Relaxed structures from a DFT study of C at the Σ5 (310)[001] symmetric tilt grain boundary in fcc Rh

They can include metastable forms and reference structures, such as a clean host or a free molecule. Learned potentials proposed many of the starting structures, and made any amorphous part.

A periodic cell (CRh151), relaxed in r2SCAN with the first 24 atoms held:
152
Lattice="7.6012 6.0093 0 -7.6012 6.0093 0 0 0 23.541" pbc="T T T"
Rh -1.9 2.79 0.584
Rh 1.9 2.79 0.584
Rh -1.9 8.799 0.584
Rh 1.9 8.799 0.584
Rh 0 0.885 0.99
Rh -3.801 6.894 0.99
Rh 0 6.894 0.99
Rh 3.801 6.894 0.99
Rh -5.701 5.105 1.767
Rh -1.9 5.105 1.767
Rh 1.9 5.105 1.767
Rh 5.701 5.105 1.767
Rh -1.9 2.1 21.774
Rh 1.9 2.1 21.774
Rh -1.9 8.109 21.774
Rh 1.9 8.109 21.774
Rh -3.8 3.89 22.551
Rh 0 3.889 22.551
Rh 3.8 3.89 22.551
Rh 0 9.899 22.551
Rh -5.701 5.795 22.957
Rh -1.9 5.795 22.957
Rh 1.9 5.794 22.957
Rh 5.701 5.795 22.957
Rh -3.799 3.286 2.271
Rh 0 3.284 2.272
Rh 3.801 3.29 2.266
Rh 0 9.299 2.268
Rh -5.698 7.5 2.853
Rh -1.899 7.5 2.853
Rh 1.9 7.499 2.852
Rh 5.702 7.497 2.872
Rh -3.799 5.679 3.484
Rh -0.003 5.679 3.485
Rh 3.803 5.681 3.486
Rh -0.003 11.69 3.486
Rh -1.901 3.87 4.114
Rh 1.902 3.873 4.106
Rh -1.902 9.88 4.11
Rh 1.897 9.882 4.107
Rh 0.01 2.071 4.702
Rh -3.799 8.081 4.686
Rh -0.002 8.082 4.687
Rh 3.789 8.081 4.701
Rh -5.701 6.284 5.263
Rh -1.902 6.29 5.265
Rh 1.898 6.283 5.262
Rh 5.7 6.28 5.278
Rh -3.801 4.474 5.88
Rh -0.003 4.474 5.88
Rh 3.801 4.47 5.891
Rh -0.005 10.479 5.891
Rh -1.904 2.654 6.513
Rh 1.895 2.652 6.501
Rh -1.903 8.69 6.52
Rh 1.9 8.662 6.5
Rh -0.005 0.854 7.097
Rh -3.799 6.88 7.092
Rh -0.01 6.88 7.093
Rh 3.797 6.863 7.096
Rh -5.703 5.075 7.65
Rh 1.895 5.076 7.65
Rh -1.904 5.073 7.666
Rh 5.697 5.052 7.7
Rh -3.805 3.248 8.281
Rh -0.003 3.25 8.28
Rh 3.795 3.286 8.295
Rh 0 9.298 8.296
Rh -5.702 7.448 8.923
Rh 1.892 7.449 8.923
Rh 5.698 7.41 8.938
Rh -1.906 7.512 8.876
Rh -3.817 5.614 9.473
Rh 0.008 5.616 9.474
Rh 3.802 5.636 9.495
Rh -0.009 11.644 9.498
Rh -1.904 3.817 9.962
Rh 1.9 3.85 9.978
Rh 1.893 9.858 9.979
Rh -0.016 2.025 10.838
Rh 3.814 8.035 10.839
Rh -3.9 8.079 10.818
C -1.902 8.081 10.794
Rh 0.095 8.078 10.82
Rh 5.696 6.017 11.146
Rh -1.905 6.122 11.216
Rh -5.698 6.153 11.184
Rh 1.891 6.152 11.183
Rh -1.903 9.48 12.144
Rh -1.904 3.286 12.34
Rh 1.882 3.285 12.359
Rh 1.912 9.294 12.36
Rh -3.813 5.163 12.799
Rh 0.001 5.163 12.8
Rh 3.767 5.184 12.781
Rh 0.023 11.192 12.781
Rh -5.7 6.969 13.518
Rh -1.903 7 13.531
Rh 1.892 6.969 13.517
Rh 5.698 6.962 13.474
Rh -0.009 2.757 14.028
Rh -3.775 8.792 13.999
Rh -0.032 8.793 14.001
Rh 3.803 8.766 14.029
Rh -5.703 4.562 14.632
Rh -1.903 4.564 14.624
Rh 1.896 4.562 14.632
Rh 5.698 4.564 14.633
Rh -0.005 0.361 15.237
Rh -3.796 6.38 15.241
Rh -0.009 6.381 15.242
Rh 3.801 6.37 15.237
Rh -1.902 2.156 15.859
Rh 1.913 2.165 15.861
Rh -1.902 8.18 15.873
Rh 1.888 8.174 15.862
Rh 3.803 3.955 16.448
Rh -0.006 9.963 16.449
Rh -3.803 3.95 16.452
Rh -0.001 3.949 16.452
Rh -5.702 5.743 17.026
Rh -1.903 5.741 17.03
Rh 1.896 5.742 17.025
Rh 5.698 5.749 17.033
Rh 0.005 1.538 17.642
Rh 3.792 7.548 17.642
Rh -3.802 7.546 17.651
Rh -0.003 7.546 17.651
Rh -1.902 3.337 18.27
Rh 1.9 3.341 18.273
Rh -1.901 9.352 18.278
Rh 1.897 9.351 18.273
Rh -3.804 5.127 18.85
Rh -0.002 5.127 18.85
Rh 3.797 5.129 18.852
Rh -0.001 11.139 18.852
Rh -5.703 6.92 19.426
Rh -1.904 6.92 19.427
Rh 1.895 6.919 19.426
Rh 5.698 6.919 19.419
Rh -0.002 2.71 20.056
Rh -3.802 8.72 20.058
Rh -0.001 8.72 20.058
Rh 3.799 8.719 20.057
Rh -5.701 4.519 20.685
Rh -1.9 4.519 20.683
Rh 1.9 4.52 20.686
Rh 5.7 4.52 20.687
Rh -0.001 0.304 21.27
Rh -3.801 6.313 21.271
Rh -0.001 6.313 21.271
Rh 3.8 6.313 21.27

A slab (CRh152), relaxed in r2SCAN with the first 24 atoms held:
153
Lattice="7.6012 6.0093 0 -7.6012 6.0093 0 0 0 35.29" pbc="T T F"
Rh -1.902 2.07 15.888
Rh 1.899 2.069 15.888
Rh -1.902 8.079 15.888
Rh 1.899 8.079 15.888
Rh -3.802 3.863 16.633
Rh -0.002 3.863 16.633
Rh 3.799 3.863 16.633
Rh -0.002 9.872 16.633
Rh -5.702 5.768 17.058
Rh -1.902 5.768 17.058
Rh 1.899 5.768 17.058
Rh 5.699 5.768 17.058
Rh -1.902 2.848 18.229
Rh 1.899 2.848 18.229
Rh -1.902 8.857 18.229
Rh 1.899 8.857 18.229
Rh -0.002 0.94 18.611
Rh -3.802 6.949 18.611
Rh -0.002 6.949 18.611
Rh 3.799 6.949 18.611
Rh -5.702 5.164 19.42
Rh -1.902 5.164 19.42
Rh 1.899 5.164 19.42
Rh 5.699 5.164 19.42
Rh 1.894 9.211 6.384
Rh -1.888 3.28 6.483
Rh 1.893 3.361 6.474
Rh -1.927 9.29 6.483
C -5.708 5.118 6.782
Rh -3.723 5.076 6.941
Rh -0.092 11.085 6.942
Rh -0.015 5.065 7.046
Rh 3.802 5.066 7.046
Rh -5.707 6.95 7.5
Rh 1.894 6.849 7.602
Rh -1.903 6.873 7.579
Rh 5.691 6.873 7.579
Rh -0.004 2.66 8.125
Rh -0.02 8.635 8.104
Rh 3.807 8.635 8.105
Rh -3.81 8.669 8.125
Rh -1.916 4.492 8.76
Rh 1.895 4.484 8.771
Rh -1.899 10.5 8.76
Rh 1.894 10.487 8.779
Rh -0.023 0.316 9.373
Rh -3.788 6.327 9.373
Rh -0.005 6.309 9.37
Rh 3.795 6.309 9.371
Rh -1.909 2.085 9.948
Rh 1.896 2.074 9.947
Rh -1.901 8.094 9.948
Rh 1.896 8.091 9.934
Rh -3.807 3.883 10.539
Rh -0.004 9.892 10.539
Rh -0.001 3.885 10.561
Rh 3.792 3.885 10.561
Rh -5.706 5.681 11.123
Rh -1.905 5.672 11.14
Rh 1.895 5.678 11.145
Rh 5.698 5.672 11.14
Rh -0.006 1.475 11.761
Rh -3.803 7.484 11.762
Rh -0.004 7.484 11.764
Rh 3.796 7.483 11.764
Rh -1.908 3.266 12.361
Rh 1.897 3.268 12.367
Rh -1.899 9.276 12.361
Rh 1.897 9.276 12.359
Rh -3.806 5.067 12.949
Rh -0.003 11.077 12.949
Rh -0.007 5.071 12.951
Rh 3.8 5.072 12.951
Rh -5.705 6.865 13.534
Rh -1.904 6.87 13.543
Rh 1.896 6.87 13.544
Rh 5.697 6.87 13.543
Rh -0.002 2.661 14.161
Rh -3.805 8.671 14.16
Rh -0.001 8.673 14.163
Rh 3.796 8.673 14.163
Rh -1.902 4.473 14.779
Rh 1.899 4.474 14.779
Rh -1.902 10.482 14.779
Rh 1.898 10.485 14.778
Rh -0.001 0.26 15.37
Rh -3.802 6.27 15.369
Rh -0.002 6.272 15.372
Rh 3.799 6.271 15.372
Rh -3.802 3.355 19.917
Rh -0.001 3.354 19.917
Rh 3.8 3.354 19.917
Rh -0.001 9.364 19.916
Rh -1.902 1.558 20.497
Rh 1.899 1.558 20.497
Rh -1.901 7.567 20.497
Rh 1.899 7.567 20.497
Rh -3.804 5.757 21.127
Rh -0.003 5.756 21.127
Rh 3.798 5.757 21.127
Rh -0.003 11.766 21.127
Rh -1.904 3.951 21.748
Rh 1.897 3.951 21.748
Rh -1.904 9.96 21.748
Rh 1.897 9.96 21.748
Rh -0.003 2.15 22.333
Rh -3.804 8.159 22.333
Rh -0.003 8.159 22.333
Rh 3.798 8.159 22.333
Rh -5.703 6.358 22.925
Rh -1.903 6.358 22.925
Rh 1.898 6.358 22.925
Rh 5.699 6.358 22.925
Rh -3.804 4.564 23.527
Rh -0.003 4.564 23.527
Rh 3.797 4.564 23.527
Rh -0.003 10.573 23.527
Rh -1.904 2.756 24.146
Rh 1.897 2.756 24.146
Rh -1.903 8.766 24.146
Rh 1.897 8.766 24.146
Rh -0.004 0.965 24.732
Rh -3.805 6.974 24.732
Rh -0.004 6.974 24.732
Rh 3.797 6.974 24.732
Rh -5.705 5.169 25.341
Rh -1.904 5.169 25.341
Rh 1.897 5.169 25.341
Rh 5.697 5.169 25.341
Rh -3.805 3.394 25.922
Rh -0.004 3.394 25.922
Rh 3.797 3.394 25.922
Rh -0.004 9.403 25.922
Rh -1.905 1.576 26.529
Rh 1.895 1.576 26.529
Rh -1.905 7.585 26.529
Rh 1.895 7.585 26.529
Rh -3.806 5.744 27.168
Rh -0.005 5.744 27.168
Rh 3.795 5.744 27.168
Rh -0.006 11.753 27.168
Rh -1.905 3.953 27.714
Rh 1.896 3.953 27.714
Rh -1.905 9.962 27.714
Rh 1.896 9.962 27.714
Rh -0.005 2.14 28.245
Rh -3.806 8.149 28.245
Rh -0.005 8.149 28.245
Rh 3.796 8.149 28.245
Rh -5.706 6.384 28.793
Rh -1.905 6.384 28.793
Rh 1.895 6.384 28.793
Rh 5.696 6.384 28.793

A slab (CRh151), relaxed in r2SCAN with the first 24 atoms held:
152
Lattice="7.6012 6.0093 0 -7.6012 6.0093 0 0 0 35.29" pbc="T T F"
Rh -1.902 2.07 15.888
Rh 1.899 2.069 15.888
Rh -1.902 8.079 15.888
Rh 1.899 8.079 15.888
Rh -3.802 3.863 16.633
Rh -0.002 3.863 16.633
Rh 3.799 3.863 16.633
Rh -0.002 9.872 16.633
Rh -5.702 5.768 17.058
Rh -1.902 5.768 17.058
Rh 1.899 5.768 17.058
Rh 5.699 5.768 17.058
Rh -1.902 2.848 18.229
Rh 1.899 2.848 18.229
Rh -1.902 8.857 18.229
Rh 1.899 8.857 18.229
Rh -0.002 0.94 18.611
Rh -3.802 6.949 18.611
Rh -0.002 6.949 18.611
Rh 3.799 6.949 18.611
Rh -5.702 5.164 19.42
Rh -1.902 5.164 19.42
Rh 1.899 5.164 19.42
Rh 5.699 5.164 19.42
Rh -1.906 3.291 6.494
Rh 1.895 3.291 6.494
Rh -1.906 9.3 6.494
Rh 1.895 9.3 6.494
Rh -3.805 5.057 7.042
Rh -0.005 5.057 7.042
Rh 3.796 5.057 7.042
Rh -0.005 11.066 7.042
Rh -5.705 6.87 7.573
Rh -1.905 6.87 7.573
Rh 1.896 6.87 7.573
Rh 5.697 6.87 7.573
Rh -0.006 2.652 8.119
Rh -3.806 8.661 8.119
Rh -0.005 8.661 8.119
Rh 3.795 8.661 8.119
Rh -1.906 4.493 8.758
Rh 1.895 4.494 8.758
Rh -1.906 10.503 8.758
Rh 1.895 10.503 8.758
Rh -0.004 0.302 9.365
Rh -3.805 6.311 9.365
Rh -0.004 6.311 9.365
Rh 3.797 6.311 9.365
Rh -1.904 2.077 9.946
Rh 1.897 2.077 9.946
Rh -1.904 8.086 9.946
Rh 1.897 8.086 9.946
Rh -3.805 3.882 10.555
Rh -0.004 3.882 10.555
Rh 3.797 3.882 10.555
Rh -0.004 9.891 10.555
Rh -5.704 5.674 11.141
Rh -1.903 5.674 11.141
Rh 1.897 5.674 11.141
Rh 5.698 5.674 11.141
Rh -0.003 1.472 11.761
Rh -3.804 7.481 11.761
Rh -0.003 7.481 11.761
Rh 3.797 7.481 11.761
Rh -1.903 3.264 12.361
Rh 1.898 3.264 12.361
Rh -1.903 9.273 12.361
Rh 1.898 9.273 12.361
Rh -3.804 5.068 12.95
Rh -0.003 5.068 12.95
Rh 3.798 5.068 12.95
Rh -0.003 11.077 12.95
Rh -5.704 6.869 13.543
Rh -1.904 6.868 13.543
Rh 1.897 6.869 13.543
Rh 5.697 6.869 13.543
Rh -0.003 2.662 14.161
Rh -3.803 8.671 14.162
Rh -0.003 8.672 14.162
Rh 3.798 8.671 14.161
Rh -1.902 4.473 14.779
Rh 1.899 4.473 14.779
Rh -1.902 10.483 14.779
Rh 1.899 10.483 14.779
Rh -0.001 0.261 15.371
Rh -3.802 6.271 15.371
Rh -0.001 6.271 15.372
Rh 3.799 6.27 15.371
Rh -3.802 3.357 19.916
Rh -0.001 3.356 19.916
Rh 3.798 3.353 19.918
Rh 0 9.363 19.918
Rh -1.902 1.559 20.497
Rh 1.898 1.557 20.495
Rh -1.902 7.572 20.497
Rh 1.9 7.567 20.495
Rh -3.802 5.758 21.124
Rh -0.005 5.759 21.124
Rh 3.801 5.754 21.13
Rh -0.007 11.764 21.13
Rh -1.904 3.953 21.743
Rh 1.898 3.953 21.746
Rh 1.896 9.962 21.747
Rh -1.904 9.955 21.765
Rh 0.001 2.154 22.33
Rh -3.802 8.158 22.336
Rh -0.005 8.158 22.336
Rh 3.794 8.163 22.329
Rh -5.699 6.362 22.919
Rh -1.903 6.36 22.924
Rh 1.893 6.362 22.919
Rh 5.699 6.361 22.921
Rh -3.805 4.566 23.521
Rh -0.003 4.566 23.52
Rh 3.785 4.567 23.541
Rh 0.008 10.576 23.54
Rh 1.9 2.749 24.145
Rh -1.905 2.763 24.136
Rh 1.894 8.759 24.145
Rh -1.904 8.777 24.154
Rh -0.008 0.971 24.718
Rh -3.794 6.975 24.748
Rh -0.015 6.974 24.747
Rh 3.8 6.98 24.717
Rh -5.699 5.178 25.331
Rh 1.892 5.179 25.331
Rh 5.696 5.167 25.34
Rh -1.903 5.171 25.359
Rh -3.806 3.389 25.913
Rh -0.003 3.389 25.912
Rh 3.778 3.399 25.922
Rh 0.013 9.41 25.922
Rh -1.905 1.565 26.506
Rh 1.909 1.58 26.524
Rh -1.906 7.534 26.533
Rh 1.879 7.59 26.525
Rh -3.808 5.718 27.168
Rh -0.003 5.719 27.167
Rh 3.79 5.757 27.15
Rh -0.001 11.766 27.151
Rh -1.905 3.921 27.66
Rh 1.884 3.953 27.708
Rh 1.906 9.963 27.708
Rh -1.906 10.077 27.771
Rh 0.009 2.149 28.234
Rh 3.78 8.158 28.234
Rh -3.831 8.128 28.348
Rh 0.019 8.129 28.349
C -1.905 8.267 28.421
Rh -5.709 6.366 28.786
Rh 1.897 6.364 28.785
Rh 5.695 6.472 28.811

A slab (CRh152), relaxed in r2SCAN with the first 24 atoms held:
153
Lattice="7.6012 6.0093 0 -7.6012 6.0093 0 0 0 35.29" pbc="T T F"
Rh -1.902 2.07 15.888
Rh 1.899 2.069 15.888
Rh -1.902 8.079 15.888
Rh 1.899 8.079 15.888
Rh -3.802 3.863 16.633
Rh -0.002 3.863 16.633
Rh 3.799 3.863 16.633
Rh -0.002 9.872 16.633
Rh -5.702 5.768 17.058
Rh -1.902 5.768 17.058
Rh 1.899 5.768 17.058
Rh 5.699 5.768 17.058
Rh -1.902 2.848 18.229
Rh 1.899 2.848 18.229
Rh -1.902 8.857 18.229
Rh 1.899 8.857 18.229
Rh -0.002 0.94 18.611
Rh -3.802 6.949 18.611
Rh -0.002 6.949 18.611
Rh 3.799 6.949 18.611
Rh -5.702 5.164 19.42
Rh -1.902 5.164 19.42
Rh 1.899 5.164 19.42
Rh 5.699 5.164 19.42
Rh -1.905 3.287 6.496
Rh 1.895 3.287 6.496
Rh -1.905 9.296 6.496
Rh 1.895 9.296 6.496
Rh -3.805 5.053 7.044
Rh -0.004 5.053 7.044
Rh 3.796 5.053 7.044
Rh -0.005 11.062 7.044
Rh -5.705 6.866 7.575
Rh -1.904 6.866 7.575
Rh 1.896 6.866 7.575
Rh 5.697 6.866 7.575
Rh -0.005 2.648 8.121
Rh -3.806 8.657 8.121
Rh -0.005 8.657 8.121
Rh 3.795 8.657 8.121
Rh -1.905 4.49 8.76
Rh 1.895 4.49 8.76
Rh -1.905 10.499 8.76
Rh 1.895 10.499 8.76
Rh -0.004 0.298 9.367
Rh -3.804 6.308 9.367
Rh -0.004 6.308 9.367
Rh 3.797 6.308 9.367
Rh -1.904 2.073 9.948
Rh 1.897 2.073 9.948
Rh -1.904 8.083 9.948
Rh 1.897 8.083 9.948
Rh -3.804 3.879 10.557
Rh -0.004 3.879 10.557
Rh 3.797 3.879 10.557
Rh -0.004 9.888 10.557
Rh -5.704 5.671 11.142
Rh -1.903 5.671 11.142
Rh 1.897 5.671 11.142
Rh 5.698 5.671 11.142
Rh -0.003 1.469 11.763
Rh -3.804 7.478 11.763
Rh -0.003 7.478 11.763
Rh 3.798 7.478 11.763
Rh -1.902 3.262 12.362
Rh 1.898 3.262 12.362
Rh -1.902 9.271 12.362
Rh 1.898 9.271 12.362
Rh -3.803 5.066 12.951
Rh -0.003 5.066 12.951
Rh 3.798 5.066 12.952
Rh -0.003 11.075 12.951
Rh -5.704 6.867 13.544
Rh -1.904 6.867 13.544
Rh 1.897 6.867 13.544
Rh 5.698 6.867 13.544
Rh -0.003 2.661 14.162
Rh -3.803 8.67 14.162
Rh -0.003 8.67 14.162
Rh 3.798 8.67 14.162
Rh -1.902 4.472 14.779
Rh 1.899 4.472 14.78
Rh -1.902 10.482 14.779
Rh 1.899 10.482 14.779
Rh -0.001 0.261 15.372
Rh -3.802 6.27 15.372
Rh -0.001 6.269 15.372
Rh 3.8 6.27 15.372
Rh -3.801 3.355 19.915
Rh -0.001 3.356 19.916
Rh 3.8 3.355 19.915
Rh -0.001 9.364 19.917
Rh -1.901 1.559 20.497
Rh 1.899 1.558 20.496
Rh -1.903 7.569 20.495
Rh 1.901 7.568 20.496
Rh -3.802 5.755 21.127
Rh -0.003 5.758 21.125
Rh 3.797 5.755 21.127
Rh -0.002 11.764 21.126
Rh -1.904 9.959 21.746
Rh 1.897 9.959 21.746
Rh -1.899 3.95 21.752
Rh 1.892 3.949 21.751
Rh -0.002 2.146 22.33
Rh -3.808 8.161 22.334
Rh -0.003 8.159 22.33
Rh 3.803 8.161 22.333
Rh -5.705 6.357 22.922
Rh -1.907 6.362 22.922
Rh 1.903 6.362 22.922
Rh 5.7 6.357 22.921
Rh -3.804 4.562 23.525
Rh -0.002 4.572 23.529
Rh 3.798 4.563 23.525
Rh -0.003 10.569 23.526
Rh -1.905 8.762 24.143
Rh 1.899 8.761 24.142
Rh -1.901 2.755 24.152
Rh 1.894 2.754 24.152
Rh -0.005 0.971 24.739
Rh -3.811 6.971 24.729
Rh -0.005 6.976 24.73
Rh 3.804 6.97 24.73
Rh -5.71 5.169 25.341
Rh -1.899 5.172 25.327
Rh 1.891 5.173 25.326
Rh 5.702 5.169 25.341
Rh -3.813 3.397 25.918
Rh -0.004 3.381 25.929
Rh 3.804 3.397 25.917
Rh -0.002 9.377 25.929
Rh -1.909 1.587 26.539
Rh 1.899 1.588 26.541
Rh -1.908 7.569 26.527
Rh 1.898 7.569 26.528
Rh -0.006 11.736 27.104
Rh -3.831 5.747 27.158
Rh -0.004 5.735 27.168
Rh 3.82 5.747 27.158
Rh -1.959 3.978 27.706
Rh 1.95 3.977 27.704
Rh -1.92 9.926 27.706
Rh 1.91 9.926 27.705
Rh -3.809 8.143 28.244
Rh -0.006 8.127 28.249
Rh 3.801 8.141 28.243
Rh -0.006 2.407 28.359
Rh -1.923 6.376 28.795
Rh 1.913 6.375 28.796
C -0.006 0.585 28.933
Rh -5.705 6.375 28.899
Rh 5.694 6.375 28.899
